Relaxed structures: Cmcm SrSn(010) on Fm-3m KF(100)

6 cells of SrSn(010) on 10 of KF(100), with [102] along [010]; the film is strained by +2.6% and −0.8% in the plane and −0.2% along its normal. The learned potential PET-MAD placed the film on the substrate, for up to three pairs of terminations. DFT then relaxed up to 6 Å on each side of the interface, with the rest of the substrate held and the rest of the film rigid, and the same atoms of each slab alone.

The interface (70 F, 70 K, 24 Sn and 24 Sr atoms), relaxed in r2SCAN+rVV10:
188
Lattice="-7.4622 7.4622 0 -11.1933 -7.4622 0 0 0 40.96" pbc="T T F"
K -11.193 -3.731 6.529
K -7.462 -3.731 6.529
K -14.924 0 6.529
K -11.193 0 6.529
K -7.462 0 6.529
K -3.731 0 6.529
K 0 0 6.529
K -11.193 3.731 6.529
K -7.462 3.731 6.529
K -3.731 3.731 6.529
F -9.328 -5.598 6.551
F -13.059 -1.867 6.551
F -9.328 -1.867 6.551
F -5.597 -1.867 6.551
F -13.059 1.864 6.551
F -9.328 1.864 6.551
F -5.597 1.864 6.551
F -1.866 1.864 6.551
F -9.328 5.595 6.551
F -5.597 5.595 6.551
F -11.19 -7.457 9.162
K -13.05 -5.589 9.175
K -9.319 -5.589 9.175
F -14.921 -3.726 9.162
F -11.19 -3.726 9.162
F -7.459 -3.726 9.162
K -16.781 -1.858 9.175
K -13.05 -1.858 9.175
K -9.319 -1.858 9.175
K -5.588 -1.858 9.175
F -14.921 0.005 9.162
F -11.19 0.005 9.162
F -7.459 0.005 9.162
F -3.727 0.005 9.162
K -13.05 1.873 9.175
K -9.319 1.873 9.175
K -5.588 1.873 9.175
F -11.19 3.736 9.162
F -7.459 3.736 9.162
K -9.319 5.604 9.175
F -9.328 -5.597 11.819
K -11.193 -3.731 11.819
K -7.462 -3.731 11.819
F -13.059 -1.866 11.819
F -9.328 -1.866 11.819
F -5.597 -1.866 11.819
K -14.924 0 11.819
K -11.193 0 11.819
K -7.462 0 11.819
K -3.731 0 11.819
K 0 0 11.819
F -13.059 1.866 11.819
F -9.328 1.866 11.819
F -5.597 1.866 11.819
F -1.866 1.866 11.819
K -11.193 3.731 11.819
K -7.462 3.731 11.819
K -3.731 3.731 11.819
F -9.328 5.597 11.819
F -5.597 5.597 11.819
K -9.328 -5.597 14.457
F -11.193 -3.731 14.457
F -7.462 -3.731 14.457
K -13.059 -1.866 14.457
K -9.328 -1.866 14.457
K -5.597 -1.866 14.457
F -14.924 0 14.457
F -11.193 0 14.457
F -7.462 0 14.457
F -3.731 0 14.457
F 0 0 14.457
K -13.059 1.866 14.457
K -9.328 1.866 14.457
K -5.597 1.866 14.457
K -1.866 1.866 14.457
F -11.193 3.731 14.457
F -7.462 3.731 14.457
F -3.731 3.731 14.457
K -9.328 5.597 14.457
K -5.597 5.597 14.457
F -9.328 -5.597 17.095
K -11.193 -3.731 17.095
K -7.462 -3.731 17.095
F -13.059 -1.866 17.095
F -9.328 -1.866 17.095
F -5.597 -1.866 17.095
K -14.924 0 17.095
K -11.193 0 17.095
K -7.462 0 17.095
K -3.731 0 17.095
K 0 0 17.095
F -13.059 1.866 17.095
F -9.328 1.866 17.095
F -5.597 1.866 17.095
F -1.866 1.866 17.095
K -11.193 3.731 17.095
K -7.462 3.731 17.095
K -3.731 3.731 17.095
F -9.328 5.597 17.095
F -5.597 5.597 17.095
K -9.305 -5.66 19.595
K -13.07 1.93 19.589
F -7.541 -3.67 19.677
F -14.826 -0.066 19.684
F -11.232 3.822 19.717
K -9.325 5.603 19.691
F -7.418 7.384 19.723
F -11.211 -3.829 19.765
K -16.681 -1.868 19.788
K -12.951 -1.891 19.837
K -5.7 -1.851 19.781
K -9.413 -1.837 19.805
F -3.808 -0.009 19.846
F -11.171 0.097 19.763
K -1.839 1.757 19.829
K -9.35 1.982 19.822
F -7.383 3.753 19.844
F -14.859 -3.782 19.91
F -7.514 0.07 19.892
K -5.593 1.875 19.874
F -9.278 -5.889 22.015
F -13.062 2.149 22.006
F -9.328 5.613 22.175
K -7.787 -3.897 22.252
K -14.555 0.164 22.265
K -11.096 -4.032 22.434
F -9.611 -1.848 22.416
K -11.226 0.314 22.433
K -11.422 4.002 22.389
K -7.231 7.217 22.402
F -12.686 -1.878 22.543
K -14.641 -3.702 22.648
K -3.777 -0.13 22.563
K -7.724 -0.013 22.627
K -7.417 3.888 22.561
F -6.136 -2.074 22.882
F -16.239 -1.637 22.882
F -1.695 1.465 22.866
F -5.598 1.88 22.896
F -9.497 2.308 22.862
Sr -11.253 -1.847 25.206
Sr -6.718 -2.916 25.272
Sr -15.708 -0.766 25.276
Sr -1.35 0.821 25.312
Sr -9.876 2.959 25.306
Sr -5.616 1.886 25.395
Sn -9.626 -4.928 25.779
Sn -12.804 1.252 25.773
Sn -14.035 -3.678 26.047
Sn -3.968 -1.222 25.974
Sn -8.407 -0.012 26.026
Sn -7.262 5.001 25.973
Sn -14.945 1.893 27.732
Sn -11.78 -4.299 27.83
Sn -10.65 0.618 27.823
Sn -6.19 -0.615 27.884
Sn -5.052 4.396 27.894
Sn -9.345 5.621 27.907
Sr -9.018 -2.476 28.509
Sr -13.414 -1.201 28.516
Sr -17.742 0.063 28.512
Sr -12.145 3.72 28.509
Sr -3.417 1.29 28.567
Sr -7.82 2.486 28.564
Sr -11.836 -4.328 31.28
Sr -6.239 -0.597 31.28
Sr -10.592 0.647 31.28
Sr -14.945 1.89 31.28
Sr -4.996 4.378 31.28
Sr -9.349 5.621 31.28
Sn -9.038 -2.463 31.984
Sn -13.391 -1.219 31.984
Sn -17.744 0.025 31.984
Sn -3.441 1.268 31.984
Sn -7.794 2.512 31.984
Sn -12.147 3.756 31.984
Sn -6.861 -3.082 33.936
Sn -11.214 -1.838 33.936
Sn -15.567 -0.595 33.936
Sn -1.265 0.649 33.936
Sn -5.618 1.893 33.936
Sn -9.971 3.136 33.936
Sr -9.657 -4.947 34.437
Sr -14.01 -3.703 34.437
Sr -4.06 -1.215 34.437
Sr -8.413 0.028 34.437
Sr -12.766 1.272 34.437
Sr -7.169 5.003 34.437

The strained slab of Cmcm SrSn(010) alone (24 Sn and 24 Sr atoms), relaxed in r2SCAN+rVV10:
48
Lattice="-7.4622 7.4622 0 -11.1933 -7.4622 0 0 0 22.4" pbc="T T F"
Sr -6.85 -3.079 6.66
Sr -11.203 -1.836 6.66
Sr -15.556 -0.592 6.66
Sr -1.253 0.652 6.66
Sr -5.606 1.895 6.66
Sr -9.959 3.139 6.66
Sn -9.648 -4.945 7.186
Sn -14.001 -3.701 7.186
Sn -4.051 -1.214 7.186
Sn -8.404 0.03 7.186
Sn -12.757 1.274 7.186
Sn -7.161 5.005 7.186
Sn -11.825 -4.325 9.119
Sn -6.229 -0.594 9.119
Sn -10.581 0.65 9.119
Sn -14.934 1.894 9.119
Sn -4.985 4.381 9.119
Sn -9.338 5.625 9.119
Sr -9.027 -2.459 9.823
Sr -13.38 -1.215 9.823
Sr -17.733 0.028 9.823
Sr -3.43 1.272 9.823
Sr -7.783 2.516 9.823
Sr -12.136 3.76 9.823
Sr -11.824 -4.326 12.558
Sr -6.227 -0.595 12.558
Sr -10.58 0.648 12.558
Sr -14.933 1.892 12.558
Sr -4.983 4.38 12.558
Sr -9.336 5.623 12.558
Sn -9.026 -2.461 13.262
Sn -13.379 -1.217 13.262
Sn -17.732 0.027 13.262
Sn -3.429 1.27 13.262
Sn -7.782 2.514 13.262
Sn -12.135 3.758 13.262
Sn -6.849 -3.08 15.214
Sn -11.202 -1.837 15.214
Sn -15.555 -0.593 15.214
Sn -1.252 0.651 15.214
Sn -5.605 1.895 15.214
Sn -9.958 3.138 15.214
Sr -9.644 -4.945 15.715
Sr -13.997 -3.701 15.715
Sr -4.048 -1.214 15.715
Sr -8.401 0.03 15.715
Sr -12.754 1.274 15.715
Sr -7.157 5.005 15.715
